Relaxed point defects in Ag2Ga3MgNaZnS8 (P2)

Each is one defect in a periodic cell, named by the atoms that it adds and removes. Nearby atoms may have rearranged, and its site needn't be the most stable one. Unless it was free, the lattice is the bulk crystal's, which may come from another functional.

S in place of one Ag atom (Ag7Ga12Mg4Na4S33Zn4, charge +1), loosely relaxed in r2SCAN:
64
Lattice="0.0233 0 -11.538 0.0116 -10.5994 -5.769 -11.4209 0 -5.7855" pbc="T T T"
S -9.764 -9.246 -21.479
S -7.287 -9.163 -18.773
S -9.942 -6.558 -18.588
Ga -8.554 -7.947 -17.344
S -11.001 -0.186 -16.679
S -7.152 -6.574 -16.122
S -9.785 -9.146 -15.9
S -4.108 -9.112 -15.909
S -10.169 -4.078 -15.849
S -4.475 -4.073 -15.843
S -7.082 -1.234 -15.641
Ga -8.557 -10.55 -14.531
Mg -8.56 -5.351 -14.459
Ga -2.895 -10.312 -14.419
Ag -5.783 -7.897 -14.408
Ag -0.055 -7.81 -14.406
Mg -2.841 -5.268 -14.427
Zn -5.687 -2.611 -14.436
Zn -11.249 -2.663 -14.335
Ga -8.427 -0.078 -14.299
S -4.266 -1.26 -13.262
S -6.939 -4.106 -13.074
S -9.94 -1.235 -13.134
S -7.357 -9.257 -12.983
S -1.228 -4.016 -13.009
S -1.602 -9.145 -12.945
S -10.007 -6.632 -12.818
S -4.253 -6.587 -12.811
Ga -8.582 -7.968 -11.619
Ga -5.712 -5.274 -11.576
Ga -0.005 -5.253 -11.559
Ag -5.637 -0.01 -11.617
Ag 0.015 -10.595 -11.483
Ga -2.87 -7.922 -11.524
Na -8.51 -2.652 -11.479
Na -2.735 -2.374 -11.451
S -7.217 -6.61 -10.321
S -1.445 -6.578 -10.302
S -4.123 -9.209 -10.163
S -10.252 -4.08 -10.057
S -4.479 -4.045 -10.11
S -7.07 -1.147 -9.919
S -1.129 -0.966 -9.691
Ga -2.9 -10.54 -8.693
Ag -5.679 -7.9 -8.696
Mg -8.572 -5.256 -8.674
Mg -2.87 -5.298 -8.699
Zn -5.709 -2.545 -8.728
Ag -0.084 -8 -8.641
S -9.99 -1.202 -7.602
S -4.183 -1.213 -7.604
S -1.212 -4.072 -7.302
S -6.923 -4.014 -7.308
S -1.691 -9.263 -7.229
S -4.268 -6.549 -7.06
Ga -2.867 -7.951 -5.863
Ag -5.662 -0.083 -5.855
Ga -0.014 -5.274 -5.779
Ga -5.722 -5.234 -5.812
Na -2.871 -2.584 -5.812
Na -8.614 -2.513 -5.82
S -1.49 -6.582 -4.57
S -1.477 -1.206 -4.12
Zn -0.057 -2.537 -2.922

S in place of one Mg atom (Ag8Ga12Mg3Na4S33Zn4, charge -2), loosely relaxed in r2SCAN:
64
Lattice="0.0233 0 -11.538 0.0116 -10.5994 -5.769 -11.4209 0 -5.7855" pbc="T T T"
Ga -8.568 -10.576 -20.226
Ag -11.299 -7.867 -20.142
S -7.396 -9.13 -18.85
S -9.938 -6.493 -18.536
Ag -5.635 -10.382 -17.494
Ga -8.646 -7.931 -17.388
Ga -11.387 -5.315 -17.28
Ga -5.468 -5.491 -16.943
S -7.163 -6.728 -16.002
S -9.882 -9.157 -15.94
S -4.032 -9.181 -15.915
S -10.204 -4.076 -15.778
S -7.177 -1.274 -15.651
S -4.258 -4.243 -15.476
Ga -8.635 -10.53 -14.544
Ga -2.835 -10.541 -14.474
Mg -8.559 -5.337 -14.452
Zn -5.712 -2.617 -14.445
Ag -5.689 -8.072 -14.339
Mg -2.589 -5.492 -14.295
S -4.321 -1.199 -13.282
S -9.985 -1.251 -13.23
S -6.933 -4.099 -13.085
S -7.422 -9.278 -13.005
S -1.61 -9.197 -13.011
S -1.164 -4.059 -12.965
S -4.211 -6.67 -12.803
S -9.985 -6.581 -12.828
Ga -8.544 -7.929 -11.553
Ga -5.722 -5.344 -11.6
Na -2.831 -2.518 -11.595
Ga -2.855 -8.018 -11.532
Na -8.61 -2.719 -11.486
S -7.178 -6.56 -10.387
S -1.525 -6.592 -10.274
S -4.484 -4.052 -10.178
S -9.801 -9.204 -10.134
S -4.123 -9.245 -10.132
S -10.296 -4.16 -10.089
S -7.201 -0.955 -10.146
S -1.38 -1.187 -9.869
Zn -5.885 -2.461 -9.039
Ag -5.77 -7.865 -8.764
Mg -2.971 -5.278 -8.678
Ag -0.03 -7.895 -8.647
Zn -0.024 -2.572 -8.628
S -7.342 -3.944 -8.004
S -4.394 -1.18 -7.691
S -10.097 -1.193 -7.618
S -1.624 -9.291 -7.286
S -1.336 -4.052 -7.306
S -4.266 -6.665 -6.998
S -6.147 -3.622 -6.349
Na -8.663 -2.664 -5.95
Ga -2.807 -8.026 -5.845
Ga -0.051 -5.215 -5.815
Na -3.197 -2.664 -5.849
Ag -5.736 -0.108 -5.827
Ag -0.039 -0.073 -5.771
Ag -11.363 -0.026 -5.81
S -1.414 -6.688 -4.604
S -1.548 -1.327 -4.197
Zn -0.024 -2.644 -3.035
Ga -2.885 -0.015 -2.966

S in place of one Mg atom (Ag8Ga12Mg3Na4S33Zn4, charge -1, atomic moments summing to 0.7 μB), loosely relaxed in r2SCAN:
64
Lattice="0.0233 0 -11.538 0.0116 -10.5994 -5.769 -11.4209 0 -5.7855" pbc="T T T"
Ga -8.578 -10.593 -20.235
Ag -11.282 -7.867 -20.162
S -7.406 -9.147 -18.856
S -9.925 -6.48 -18.555
Ag -5.63 -10.384 -17.53
Ga -8.662 -7.94 -17.402
Ga -11.394 -5.317 -17.299
Ga -5.49 -5.536 -16.942
S -7.186 -6.725 -16.004
S -4.046 -9.194 -15.91
S -9.893 -9.149 -15.936
S -10.214 -4.104 -15.773
S -7.154 -1.287 -15.647
S -4.293 -4.215 -15.548
Ga -8.62 -10.488 -14.546
Ga -2.813 -10.532 -14.477
Mg -8.573 -5.342 -14.425
Zn -5.708 -2.615 -14.418
Ag -5.67 -8.042 -14.344
Mg -2.619 -5.456 -14.315
S -4.294 -1.221 -13.271
S -9.994 -1.263 -13.246
S -6.939 -4.091 -13.072
S -7.406 -9.253 -13.007
S -1.604 -9.183 -13.019
S -1.18 -4.047 -12.968
S -9.991 -6.595 -12.815
S -4.215 -6.64 -12.793
Ga -5.752 -5.353 -11.595
Na -2.865 -2.567 -11.552
Ga -2.859 -8.016 -11.537
Ga -8.555 -7.934 -11.543
Na -8.636 -2.705 -11.49
S -7.189 -6.569 -10.364
S -1.527 -6.59 -10.287
S -9.81 -9.242 -10.158
S -7.202 -0.939 -10.16
S -4.111 -9.252 -10.128
S -10.285 -4.165 -10.072
S -4.554 -4.069 -10.103
S -1.386 -1.203 -9.877
Zn -5.809 -2.329 -9.065
Ag -5.775 -7.905 -8.767
Mg -2.944 -5.296 -8.668
Ag -0.046 -7.878 -8.647
Zn -0.03 -2.59 -8.635
S -7.31 -3.992 -8.077
S -10.025 -1.234 -7.63
S -4.37 -1.17 -7.649
S -1.618 -9.284 -7.268
S -1.325 -4.065 -7.295
S -4.282 -6.667 -6.997
S -6.195 -3.651 -6.449
Na -8.708 -2.632 -5.857
Ag -11.37 -0.079 -5.85
Ga -2.808 -8.026 -5.823
Ga -0.039 -5.223 -5.801
Na -3.094 -2.617 -5.827
Ag -5.754 -0.079 -5.812
Ag -0.03 -0.06 -5.795
S -1.423 -6.677 -4.59
S -1.501 -1.291 -4.171
Zn -0.025 -2.653 -3.025
Ga -2.872 -0.01 -2.95

S in place of one Zn atom (Ag8Ga12Mg4Na4S33Zn3, charge +1, atomic moments summing to 0.7 μB), relaxed in r2SCAN:
64
Lattice="0.0233 0 -11.538 0.0116 -10.5994 -5.769 -11.4209 0 -5.7855" pbc="T T T"
S -7.256 -9.27 -18.771
S -9.928 -6.645 -18.575
Ag -11.234 -10.386 -17.596
Ga -8.462 -7.937 -17.393
Ga -2.903 -7.924 -17.227
Ag -0.154 -10.37 -16.973
S -7.1 -6.592 -16.089
S -4.107 -9.267 -15.854
S -9.713 -9.124 -15.936
S -10.181 -4.109 -15.857
S -4.406 -4.049 -15.834
S -7.174 -1.333 -15.702
Ga -8.415 -10.385 -14.55
Mg -8.524 -5.306 -14.466
Zn -5.701 -2.607 -14.49
Ga -8.492 -0.009 -14.459
Ag 0.008 -7.967 -14.418
Ag -5.683 -7.924 -14.421
Mg -2.8 -5.342 -14.417
Zn -11.394 -2.652 -14.439
S -9.947 -1.266 -13.291
S -4.271 -1.246 -13.274
S -6.894 -4.076 -13.059
S -7.25 -9.246 -12.957
S -1.68 -9.215 -13.006
S -1.206 -4.203 -12.997
S -9.912 -6.674 -12.867
S -4.239 -6.6 -12.793
Ga -8.511 -7.958 -11.576
Ga -11.344 -5.361 -11.572
Ga -5.683 -5.261 -11.553
Na -2.822 -2.653 -11.588
Ga -2.862 -7.952 -11.532
Ga 0 -5.34 -11.53
Na -8.602 -2.667 -11.523
Ag -5.707 -0.103 -11.517
S -1.457 -6.654 -10.256
S -7.102 -6.628 -10.332
S -9.707 -9.181 -10.088
S -4.135 -9.213 -10.134
S -10.139 -4.273 -10.091
S -4.487 -4.077 -10.035
S -7.157 -1.277 -9.817
S -1.457 -1.307 -9.802
Mg -8.543 -5.397 -8.695
S -11.384 -1.797 -8.74
Ag -0.012 -7.972 -8.645
Ag -5.705 -7.908 -8.629
Mg -2.839 -5.295 -8.636
Zn -5.704 -2.62 -8.608
Ga -2.905 -0.034 -8.642
Ga -3.001 -10.359 -8.524
S -10.219 -0.671 -7.495
S -4.244 -1.329 -7.398
S -6.979 -4.072 -7.259
S -1.171 -4.119 -7.24
S -1.685 -9.132 -7.136
S -4.266 -6.571 -7.002
Na -8.787 -2.508 -5.964
Ga -5.701 -5.217 -5.774
Ag -5.694 -0.147 -5.751
Na -2.627 -2.513 -5.639
S -1.45 -6.633 -4.522
S -1.246 -0.664 -4.065

S in place of one Ga atom (Ag8Ga11Mg4Na4S33Zn4, charge +3), relaxed in r2SCAN:
64
Lattice="0.0233 0 -11.538 0.0116 -10.5994 -5.769 -11.4209 0 -5.7855" pbc="T T T"
Ag -11.292 -7.991 -20.302
S -8.519 -10.419 -20.192
S -7.176 -9.339 -18.583
S -9.889 -6.653 -18.614
Ga -11.368 -5.305 -17.384
Ga -8.515 -7.952 -17.275
S -7.11 -6.603 -16.065
S -9.749 -9.223 -15.876
S -10.119 -4.079 -15.893
S -4.039 -9.162 -15.844
S -4.467 -4.053 -15.823
S -7.101 -0.886 -15.345
Ag -11.394 -7.925 -14.474
Ga -2.871 -10.54 -14.386
Ag -5.681 -7.908 -14.386
Mg -8.539 -5.348 -14.445
Mg -2.817 -5.327 -14.436
Zn -5.521 -2.777 -14.214
S -9.963 -0.88 -13.528
S -4.256 -1.179 -13.245
S -1.159 -4.092 -13.073
S -7.337 -9.211 -13.011
S -1.604 -9.157 -13.024
S -6.969 -4.078 -12.988
S -9.974 -6.59 -12.823
S -4.246 -6.563 -12.765
Na -8.655 -2.411 -11.67
Ag -5.685 -10.425 -11.568
Ga -8.575 -7.946 -11.609
Ga -11.395 -5.256 -11.551
Ag -0.034 -10.409 -11.489
Ga -2.829 -7.933 -11.549
Ga -5.724 -5.299 -11.487
Na -2.839 -2.652 -11.547
Ag -5.57 -0.076 -11.406
S -9.904 -9.331 -10.312
S -7.2 -6.653 -10.266
S -1.409 -6.582 -10.322
S -4.053 -9.161 -10.077
S -10.159 -4.018 -10.117
S -4.509 -4.089 -10.011
S -7.143 -1.262 -9.871
S -1.425 -1.187 -9.843
Zn -0.157 -2.786 -8.883
Ga -2.803 -10.545 -8.702
Mg -2.849 -5.335 -8.664
Mg -8.554 -5.228 -8.67
Zn -11.389 -2.589 -8.685
Ga -8.555 -0.001 -8.665
Ag -5.787 -7.99 -8.594
Zn -5.72 -2.589 -8.636
S -9.976 -1.25 -7.458
S -4.343 -1.174 -7.436
S -1.206 -4.058 -7.27
S -1.63 -9.163 -7.248
S -6.952 -4.021 -7.217
S -4.266 -6.593 -7.017
Ga -2.848 -7.94 -5.777
Ga -5.717 -5.259 -5.787
Na -2.851 -2.549 -5.784
Na -8.457 -2.408 -5.665
S -1.427 -6.591 -4.541
S -1.367 -1.2 -4.104
Ag -0.125 -0.064 -0.123

S in place of one Ga atom (Ag8Ga11Mg4Na4S33Zn4, charge +1), loosely relaxed in r2SCAN:
64
Lattice="0.0233 0 -11.538 0.0116 -10.5994 -5.769 -11.4209 0 -5.7855" pbc="T T T"
S -8.503 -10.594 -20.251
S -9.887 -6.613 -18.565
S -7.08 -9.16 -18.55
Ga -11.372 -5.293 -17.364
Ga -8.464 -7.95 -17.281
S -7.109 -6.559 -16.02
S -9.728 -9.212 -15.889
S -10.134 -4.049 -15.894
S -4.018 -9.164 -15.825
S -4.463 -4.052 -15.808
S -7.13 -1.205 -15.448
Ag -11.395 -7.947 -14.461
Mg -8.529 -5.272 -14.452
Ga -8.545 -10.59 -14.43
Ga -2.844 -10.55 -14.386
Ag -5.705 -7.946 -14.38
Ag -0.01 -7.855 -14.425
Mg -2.824 -5.323 -14.434
Zn -5.588 -2.696 -14.276
S -9.939 -1.058 -13.468
S -4.28 -1.175 -13.232
S -1.179 -4.092 -13.06
S -7.356 -9.226 -12.972
S -1.594 -9.181 -12.981
S -6.939 -4.067 -12.983
S -9.961 -6.535 -12.878
S -4.24 -6.576 -12.776
Ga -8.631 -7.939 -11.608
Ga -11.39 -5.251 -11.585
Na -2.828 -2.583 -11.563
Na -8.605 -2.464 -11.604
Ag -5.746 -10.552 -11.497
Ag -0.002 -10.481 -11.473
Ga -2.839 -7.951 -11.542
Ga -5.709 -5.294 -11.498
Ag -5.627 -0.054 -11.371
S -10.036 -9.08 -10.31
S -7.19 -6.625 -10.311
S -1.416 -6.585 -10.314
S -4.079 -9.179 -10.103
S -10.172 -4.049 -10.102
S -4.47 -4.078 -10.037
S -7.132 -1.283 -9.82
S -1.419 -1.184 -9.848
Zn -0.048 -2.656 -8.818
Ga -2.846 -10.559 -8.695
Mg -8.549 -5.287 -8.681
Mg -2.819 -5.305 -8.667
Ag -5.713 -7.907 -8.628
Zn -5.676 -2.595 -8.632
S -10.024 -1.235 -7.508
S -4.322 -1.179 -7.43
S -1.648 -9.191 -7.266
S -6.915 -4.074 -7.253
S -1.176 -4.024 -7.296
S -4.224 -6.563 -7.008
Ga -2.84 -7.972 -5.786
Ga -5.701 -5.27 -5.765
Na -2.856 -2.579 -5.795
Na -8.521 -2.491 -5.816
S -1.453 -6.555 -4.576
S -1.413 -1.226 -4.108
Zn -0.001 -2.596 -2.916
Ag -0.058 -0.029 -0.093

S in place of one Ga atom (Ag8Ga11Mg4Na4S33Zn4, charge +2, atomic moments summing to 0.7 μB), relaxed in r2SCAN:
64
Lattice="0.0233 0 -11.538 0.0116 -10.5994 -5.769 -11.4209 0 -5.7855" pbc="T T T"
Ag -11.342 -7.935 -20.28
S -8.516 -10.492 -20.204
S -7.122 -9.266 -18.555
S -9.884 -6.638 -18.597
Ga -11.363 -5.3 -17.379
Ga -8.492 -7.954 -17.278
S -7.102 -6.595 -16.044
S -9.738 -9.224 -15.887
S -10.115 -4.064 -15.899
S -4.027 -9.167 -15.838
S -4.477 -4.038 -15.808
S -7.11 -0.998 -15.372
Ag -11.398 -7.936 -14.484
Mg -8.536 -5.323 -14.451
Ga -8.546 -10.598 -14.433
Ga -2.855 -10.551 -14.385
Ag -5.68 -7.933 -14.376
Mg -2.826 -5.314 -14.432
Zn -5.574 -2.724 -14.235
S -9.956 -0.962 -13.498
S -4.257 -1.187 -13.233
S -1.162 -4.092 -13.068
S -7.349 -9.219 -12.994
S -1.6 -9.161 -13.013
S -6.968 -4.074 -12.982
S -9.976 -6.569 -12.851
S -4.246 -6.566 -12.767
Ag -5.691 -10.472 -11.551
Ga -8.605 -7.945 -11.613
Ga -11.395 -5.251 -11.571
Na -8.639 -2.432 -11.63
Ag -0.042 -10.436 -11.47
Ga -2.832 -7.941 -11.547
Ga -5.723 -5.298 -11.49
Na -2.832 -2.631 -11.55
Ag -5.578 -0.083 -11.38
S -9.981 -9.233 -10.337
S -7.198 -6.648 -10.286
S -1.412 -6.577 -10.322
S -4.06 -9.163 -10.083
S -10.167 -4.037 -10.112
S -4.497 -4.087 -10.02
S -7.138 -1.275 -9.844
S -1.423 -1.189 -9.849
Zn -0.084 -2.71 -8.855
Ga -2.824 -10.559 -8.699
Mg -8.55 -5.251 -8.676
Mg -2.83 -5.314 -8.667
Zn -11.402 -2.596 -8.697
Ag -5.751 -7.95 -8.59
Zn -5.704 -2.594 -8.632
S -9.995 -1.255 -7.486
S -4.325 -1.188 -7.436
S -1.64 -9.171 -7.262
S -1.181 -4.031 -7.289
S -6.941 -4.04 -7.227
S -4.247 -6.566 -7.007
Ga -2.845 -7.953 -5.782
Ga -5.715 -5.255 -5.77
Na -2.851 -2.57 -5.787
Na -8.475 -2.424 -5.723
S -1.445 -6.569 -4.557
S -1.394 -1.222 -4.103
Ag -0.124 -0.062 -0.14

Na in place of one S atom (Ag8Ga12Mg4Na5S31Zn4, charge +1), loosely relaxed in r2SCAN:
64
Lattice="0.0233 0 -11.538 0.0116 -10.5994 -5.769 -11.4209 0 -5.7855" pbc="T T T"
Na -10.497 -9.686 -20.403
S -7.306 -8.998 -18.864
S -9.902 -6.552 -18.553
Ga -8.527 -7.927 -17.251
Ga -11.381 -5.207 -17.302
Ag -11.385 -10.575 -17.234
S -7.1 -6.552 -16.086
S -4.082 -9.238 -15.958
S -9.746 -9.188 -15.877
S -4.406 -4.068 -15.911
S -10.109 -4.009 -15.858
S -6.934 -1.181 -15.573
Ga -8.47 -10.565 -14.46
Ga -2.779 -10.5 -14.507
Zn -5.528 -2.654 -14.462
Zn -11.322 -2.555 -14.476
Ag -5.68 -7.982 -14.433
Ag -11.345 -7.845 -14.419
Mg -8.502 -5.285 -14.436
Mg -2.874 -5.249 -14.418
Ag -0.482 -7.251 -14.1
Ga -7.865 -0.481 -13.727
S -4.194 -1.237 -13.216
S -6.842 -4.057 -13.087
S -9.857 -1.249 -13.107
S -7.4 -9.163 -13.027
S -1.577 -9.185 -12.964
S -1.229 -4.038 -12.985
S -4.222 -6.613 -12.799
S -9.94 -6.484 -12.844
Ag -5.674 -10.472 -11.698
Ag -11.031 -10.131 -11.702
Ag -5.814 -0.053 -11.732
Ga -11.397 -5.21 -11.647
Ga -9.064 -8.356 -11.505
Ga -2.827 -7.93 -11.516
Ga -5.75 -5.345 -11.535
Na -8.568 -2.86 -11.429
Na -2.692 -2.405 -11.38
S -7.276 -6.642 -10.407
S -1.406 -6.562 -10.298
S -4.049 -9.218 -10.126
S -4.453 -4.081 -10.123
S -10.295 -4.144 -9.965
S -7.121 -1.238 -9.965
S -1.059 -0.893 -9.856
Ag -5.649 -7.738 -8.862
Zn -5.659 -2.572 -8.77
Ga -2.815 -10.539 -8.66
Mg -8.488 -5.325 -8.724
Mg -2.832 -5.261 -8.683
S -4.235 -1.184 -7.599
S -9.955 -1.188 -7.488
S -1.613 -9.147 -7.252
S -6.905 -4.016 -7.32
S -1.205 -3.955 -7.322
S -4.25 -6.57 -7.083
Ga -2.888 -7.957 -5.826
Ga -5.701 -5.245 -5.848
Na -8.474 -2.475 -5.762
Na -2.846 -2.479 -5.819
S -1.521 -6.5 -4.639
S -1.402 -1.22 -4.061
Zn -0.002 -2.554 -2.832

Na in place of one S atom (Ag8Ga12Mg4Na5S31Zn4, charge +3), loosely relaxed in r2SCAN:
64
Lattice="0.0233 0 -11.538 0.0116 -10.5994 -5.769 -11.4209 0 -5.7855" pbc="T T T"
Ga -8.5 -10.589 -20.19
Ag -11.391 -8.058 -20.242
S -7.291 -9.183 -18.785
S -9.979 -6.586 -18.644
Ga -8.502 -7.83 -17.446
Ag -11.321 -10.594 -17.319
Ga -2.853 -7.915 -17.274
Ag -5.774 -10.534 -17.232
Ag -0.412 -10.103 -16.661
S -7.103 -6.566 -16.094
S -9.607 -9.113 -15.894
S -10.182 -4.032 -15.922
S -4.044 -9.205 -15.832
S -4.375 -4.019 -15.847
S -7.137 -1.305 -15.596
Ga -7.698 -9.961 -14.998
Ag -11.401 -7.77 -14.49
Mg -8.514 -5.221 -14.503
Ag -5.841 -8.11 -14.4
Mg -2.954 -5.452 -14.437
Zn -11.394 -2.613 -14.44
Zn -5.638 -2.601 -14.423
Na -10.603 -10.54 -13.626
S -10.023 -1.185 -13.287
S -4.318 -1.161 -13.199
S -6.861 -4.096 -13.056
S -1.584 -9.278 -12.96
S -1.356 -4.201 -12.99
S -7.343 -9.427 -12.83
S -4.31 -6.737 -12.798
S -9.897 -6.569 -12.847
Na -8.579 -2.593 -11.661
Ga -2.83 -8.03 -11.554
Ga -8.523 -7.901 -11.58
Ga -5.679 -5.311 -11.558
Na -2.941 -2.604 -11.559
Ga 0.016 -5.316 -11.54
S -7.12 -6.631 -10.309
S -1.458 -6.61 -10.327
S -9.701 -9.236 -10.179
S -3.981 -9.267 -10.057
S -10.16 -4.124 -10.081
S -4.466 -4.146 -10.047
S -7.155 -1.377 -9.836
S -1.521 -1.35 -9.794
Ag -5.637 -7.961 -8.684
Mg -8.496 -5.357 -8.681
Mg -2.822 -5.309 -8.634
Zn -5.606 -2.652 -8.636
Ga -2.881 -0.016 -8.592
Ga -2.829 -10.557 -8.534
S -4.31 -1.254 -7.405
S -6.933 -4.071 -7.277
S -1.568 -9.135 -7.173
S -1.195 -4.065 -7.234
S -4.246 -6.592 -7.012
Na -8.567 -2.5 -5.878
Ga 0.006 -5.321 -5.806
Ga -5.651 -5.212 -5.777
Na -2.654 -2.359 -5.669
Ag -5.593 -0.167 -5.586
S -1.424 -6.616 -4.507
S -1.067 -1.086 -3.772
Zn -0.386 -3.119 -3.128

Na in place of one S atom (Ag8Ga12Mg4Na5S31Zn4, charge -1), relaxed in r2SCAN:
64
Lattice="0.0233 0 -11.538 0.0116 -10.5994 -5.769 -11.4209 0 -5.7855" pbc="T T T"
Ag -10.447 -10.251 -22.41
Na -8.977 -8.297 -20.601
S -7.4 -9.313 -18.745
S -9.886 -6.561 -18.622
Ag -5.667 -10.576 -17.311
Ga -8.473 -8.004 -17.308
S -7.166 -6.5 -16.101
S -10.267 -3.951 -15.959
S -9.77 -9.182 -15.884
S -4.021 -9.124 -15.864
S -4.364 -4.139 -15.856
S -7.028 -1.466 -15.581
Ga -8.958 -0.481 -14.74
Mg -8.518 -5.022 -14.557
Ga -2.789 -10.507 -14.461
Ag -5.739 -7.887 -14.48
Ga -8.513 -10.556 -14.443
Ag -11.367 -7.885 -14.371
Mg -2.821 -5.374 -14.436
Zn -5.514 -2.645 -14.394
Ag -0.405 -7.587 -14.194
S -4.201 -1.209 -13.188
S -7.369 -9.14 -13.067
S -6.756 -4.131 -13.074
S -1.236 -4.072 -13.06
S -9.974 -1.702 -13.076
S -9.972 -6.238 -13.027
S -1.569 -9.28 -12.876
S -4.211 -6.653 -12.762
Ga -9.205 -8.227 -11.871
Ga -11.403 -5.112 -11.66
Ga -0.008 -5.258 -11.581
Ag -11.233 -0.16 -11.567
Ga -2.855 -8.022 -11.494
Ga -5.698 -5.355 -11.486
Na -8.368 -2.826 -11.461
Na -2.706 -2.473 -11.45
S -7.272 -6.567 -10.343
S -1.423 -6.614 -10.315
S -4.114 -9.229 -10.07
S -4.424 -4.072 -10.078
S -10.259 -4.021 -10
S -7.11 -1.237 -9.873
S -1.215 -0.949 -9.894
Ag -5.871 -7.948 -8.682
Mg -2.879 -5.37 -8.681
Mg -8.474 -5.154 -8.714
Zn -0.145 -2.572 -8.652
Zn -5.618 -2.534 -8.701
Ga -2.814 -10.518 -8.62
S -4.301 -1.091 -7.51
S -10.062 -1.035 -7.406
S -6.828 -4.026 -7.292
S -1.4 -4.01 -7.286
S -1.539 -9.234 -7.19
S -4.271 -6.663 -7.063
Na -8.536 -2.522 -5.907
Ga -2.81 -7.992 -5.837
Ga -5.655 -5.288 -5.805
Na -2.93 -2.434 -5.755
Ag -5.918 -0.008 -5.751
S -1.408 -6.546 -4.641
S -1.408 -1.171 -4.074
Zn -0.006 -2.468 -2.813

Na in place of one S atom (Ag8Ga12Mg4Na5S31Zn4, charge -3), loosely relaxed in r2SCAN:
64
Lattice="0.0233 0 -11.538 0.0116 -10.5994 -5.769 -11.4209 0 -5.7855" pbc="T T T"
Ga -7.986 -10.191 -20.635
Na -10.827 -9.518 -20.454
S -9.369 -7.364 -19.342
S -6.824 -9.466 -18.601
Ga -8.307 -8.162 -17.539
Ga -5.706 -5.285 -17.273
Na -8.645 -2.619 -17.305
S -7.22 -6.587 -16.126
S -9.653 -9.163 -15.964
S -10.356 -4.137 -15.957
S -4.025 -9.089 -15.784
S -4.374 -4.182 -15.804
S -6.895 -1.453 -15.776
Ga -8.476 -10.556 -14.493
Ag -11.273 -7.749 -14.501
Mg -8.693 -5.267 -14.504
Zn -11.297 -2.508 -14.506
Ga -2.754 -10.442 -14.413
Ag -5.826 -7.859 -14.357
Zn -5.581 -2.677 -14.428
Mg -2.693 -5.228 -14.282
Ag -0.424 -6.938 -13.629
S -9.779 -1.117 -13.502
S -4.189 -1.249 -13.274
S -6.912 -4.103 -13.102
S -7.364 -9.296 -12.967
S -1.521 -3.534 -12.966
S -1.608 -9.132 -12.881
S -4.211 -6.58 -12.785
S -9.915 -6.495 -12.786
Ag -11.211 -10.231 -11.827
Ga -0.322 -5.271 -11.809
Na -8.632 -2.578 -11.666
Ag -11.15 -0.104 -11.695
Ga -5.769 -5.346 -11.556
Ga -11.358 -5.212 -11.641
Ga -2.9 -7.914 -11.409
Ga -9.08 -8.882 -11.316
Ag -5.386 -0.212 -11.31
Na -2.962 -2.274 -11.196
S -7.149 -6.679 -10.426
S -4.183 -9.282 -10.161
S -1.664 -6.537 -10.095
S -4.53 -4.09 -10.064
S -10.236 -4.041 -10.007
S -7.124 -1.324 -9.903
S -1.178 -0.87 -9.887
Mg -8.439 -5.407 -8.824
Ga -2.866 -10.509 -8.708
Ag -5.771 -7.883 -8.713
Zn -5.735 -2.638 -8.668
Mg -2.927 -5.2 -8.544
S -4.132 -1.315 -7.623
S -9.963 -1.216 -7.556
S -1.686 -9.08 -7.303
S -6.947 -4.094 -7.255
S -1.228 -3.913 -7.249
S -4.273 -6.574 -6.983
Ag -5.649 -0.192 -5.974
Ga -2.822 -7.897 -5.744
Na -2.862 -2.49 -5.652
S -1.383 -6.55 -4.528
S -1.324 -1.007 -4.16
Zn -0.097 -2.497 -2.901

Na in place of one S atom (Ag8Ga12Mg4Na5S31Zn4, charge +2, atomic moments summing to 0.7 μB), relaxed in r2SCAN:
64
Lattice="0.0233 0 -11.538 0.0116 -10.5994 -5.769 -11.4209 0 -5.7855" pbc="T T T"
Ga -8.51 -10.592 -20.175
S -7.292 -9.204 -18.768
S -9.966 -6.554 -18.656
Ga -8.515 -7.831 -17.434
Ag -11.296 -10.55 -17.343
Ga -2.842 -7.952 -17.275
Ag -0.39 -10.12 -16.681
S -7.124 -6.522 -16.096
S -9.66 -9.111 -15.96
S -4.048 -9.231 -15.852
S -10.184 -4.012 -15.934
S -4.354 -4.015 -15.852
S -7.126 -1.293 -15.583
Ga -7.498 -9.865 -15.238
Ag -11.35 -7.788 -14.534
Mg -8.531 -5.224 -14.5
Ag -0.002 -8.036 -14.407
Mg -2.969 -5.469 -14.434
Zn -5.627 -2.601 -14.433
Ag -5.836 -8.056 -14.343
Na -10.304 -10.462 -13.643
S -10.029 -1.215 -13.286
S -4.289 -1.175 -13.208
S -6.846 -4.112 -13.069
S -1.61 -9.287 -12.951
S -1.372 -4.214 -12.995
S -7.527 -9.492 -12.834
S -4.309 -6.74 -12.767
S -9.905 -6.57 -12.825
Na -8.593 -2.649 -11.682
Ga -8.523 -7.939 -11.557
Ga -2.832 -8.037 -11.528
Ga -5.684 -5.309 -11.538
Ga 0.018 -5.314 -11.544
Na -2.937 -2.615 -11.549
Ag -5.811 -0.097 -11.451
S -7.131 -6.625 -10.294
S -1.461 -6.596 -10.317
S -9.732 -9.207 -10.102
S -10.188 -4.126 -10.078
S -3.982 -9.293 -10.049
S -4.464 -4.146 -10.032
S -7.31 -1.497 -9.764
S -1.523 -1.347 -9.791
Ag -5.65 -7.985 -8.678
Mg -8.487 -5.312 -8.681
Zn -5.639 -2.62 -8.664
Zn 0.012 -2.625 -8.657
Mg -2.835 -5.319 -8.616
Ga -2.905 -0.013 -8.604
Ga -2.787 -10.558 -8.525
S -4.324 -1.251 -7.403
S -6.908 -4.07 -7.266
S -1.531 -9.128 -7.18
S -1.214 -4.066 -7.221
S -4.246 -6.614 -7.001
Na -8.537 -2.456 -5.906
Ga -0.005 -5.334 -5.801
Ga -5.651 -5.216 -5.767
Na -2.635 -2.297 -5.652
Ag -5.684 -0.065 -5.659
S -1.438 -6.624 -4.503
S -1.008 -1.053 -3.741
Zn -0.392 -3.099 -3.11
